Relaxed structures: Fm-3m Th(111) on P63/mmc Ru(0001)

7 cells of Th(111) on 12 of Ru(0001), with [2-31] along [1-100]; the film is strained by −0.5% and −0.5% in the plane and +0.9% along its normal. The learned potential PET-MAD placed the film on the substrate, for up to three pairs of terminations. DFT then relaxed up to 6 Å on each side of the interface, with the rest of the substrate held and the rest of the film rigid, and the same atoms of each slab alone.

The interface (Ru72Th28), relaxed in r2SCAN+rVV10:
100
Lattice="0 9.3502 0 -8.0975 -4.6751 0 0 0 34.56" pbc="T T F"
Ru -8.097 -3.118 6.585
Ru -6.747 -0.78 6.585
Ru -4.048 -0.78 6.585
Ru -8.097 1.557 6.585
Ru -5.397 1.557 6.585
Ru -2.698 1.557 6.585
Ru -6.747 3.895 6.585
Ru -4.048 3.895 6.585
Ru -1.349 3.895 6.585
Ru -5.397 6.232 6.585
Ru -2.698 6.232 6.585
Ru -1.349 8.57 6.585
Ru -6.748 -3.896 8.637
Ru -5.398 -1.558 8.637
Ru -2.699 -1.558 8.637
Ru -6.748 0.78 8.637
Ru -4.049 0.78 8.637
Ru -1.349 0.779 8.637
Ru -5.398 3.117 8.637
Ru -2.699 3.117 8.637
Ru 0 3.117 8.637
Ru -4.049 5.455 8.637
Ru -1.349 5.455 8.637
Ru 0 7.792 8.637
Ru -5.399 -3.118 10.788
Ru -6.749 -0.78 10.788
Ru -4.049 -0.78 10.788
Ru -1.35 -0.78 10.788
Ru -5.399 1.557 10.788
Ru -2.7 1.557 10.788
Ru -0.001 1.557 10.788
Ru -6.749 3.895 10.788
Ru -4.049 3.895 10.788
Ru -1.35 3.895 10.788
Ru -2.7 6.232 10.788
Ru -0.001 6.232 10.788
Ru -6.747 -3.887 12.941
Ru -5.398 -1.562 12.938
Ru -6.761 0.776 12.933
Ru -4.033 0.764 12.932
Ru -1.346 0.777 12.948
Ru -5.397 3.127 12.924
Ru -2.691 3.107 12.942
Ru -0.014 3.112 12.949
Ru -1.357 5.447 12.936
Ru -4.049 5.461 12.935
Ru -2.7 7.789 12.935
Ru -0.005 7.798 12.935
Ru -6.753 -0.802 15.034
Ru -4.047 -0.783 15.043
Ru -5.383 1.555 14.976
Ru -6.762 3.914 15.026
Ru -4.036 3.897 15.019
Ru -0.021 6.232 15.015
Ru -8.095 -3.12 15.088
Ru -5.398 -3.112 15.06
Ru -2.692 1.56 15.063
Ru -1.366 3.899 15.065
Ru -2.696 6.231 15.052
Ru -1.348 8.562 15.058
Ru -6.74 0.803 17.058
Ru -5.377 3.092 17.066
Ru -5.437 -1.546 17.189
Ru -2.712 -1.549 17.179
Ru -4.097 0.748 17.155
Ru -1.348 0.733 17.2
Ru -8.057 3.116 17.184
Ru -2.726 3.075 17.245
Ru -0.013 3.17 17.202
Ru -6.674 5.436 17.218
Ru -4.02 5.407 17.165
Ru -1.328 5.499 17.218
Th -7.886 -3.047 19.562
Th -4.396 -2.428 19.568
Th -6.727 0.251 19.596
Th -3.197 0.957 19.619
Th -5.561 3.653 19.6
Th -2.051 4.296 19.612
Th -0.99 7.675 19.625
Th -6.314 -1.72 22.443
Th -1.676 2.281 22.447
Th -7.467 4.296 22.448
Th -2.848 -1.059 22.484
Th -5.14 1.616 22.479
Th -3.992 4.953 22.476
Th -0.513 5.629 22.487
Th -4.775 -0.404 25.33
Th -1.305 0.264 25.33
Th -7.089 2.268 25.33
Th -3.619 2.936 25.33
Th -0.148 3.603 25.33
Th -5.932 5.607 25.33
Th -2.462 6.275 25.33
Th -7.899 -3.056 28.075
Th -4.429 -2.388 28.075
Th -6.742 0.283 28.075
Th -3.272 0.951 28.075
Th -5.586 3.622 28.075
Th -2.115 4.29 28.075
Th -0.959 7.63 28.075

The strained slab of Fm-3m Th(111) alone (Th28), relaxed in r2SCAN+rVV10:
28
Lattice="0 9.3502 0 -8.0975 -4.6751 0 0 0 21.6" pbc="T T F"
Th -7.86 -3.001 6.557
Th -4.391 -2.335 6.553
Th -6.704 0.34 6.554
Th -3.237 1.005 6.561
Th -5.55 3.68 6.553
Th -2.076 4.344 6.557
Th -0.921 7.684 6.555
Th -6.312 -1.702 9.387
Th -2.841 -1.039 9.386
Th -5.158 1.636 9.387
Th -1.686 2.299 9.387
Th -7.468 4.307 9.387
Th -3.998 4.974 9.386
Th -0.529 5.64 9.387
Th -4.759 -0.387 12.214
Th -1.289 0.281 12.214
Th -7.073 2.285 12.214
Th -3.602 2.953 12.214
Th -0.132 3.621 12.214
Th -5.916 5.624 12.214
Th -2.445 6.292 12.214
Th -7.883 -3.039 14.959
Th -4.413 -2.371 14.959
Th -6.726 0.3 14.959
Th -3.256 0.968 14.959
Th -5.569 3.64 14.959
Th -2.099 4.308 14.959
Th -0.942 7.647 14.959
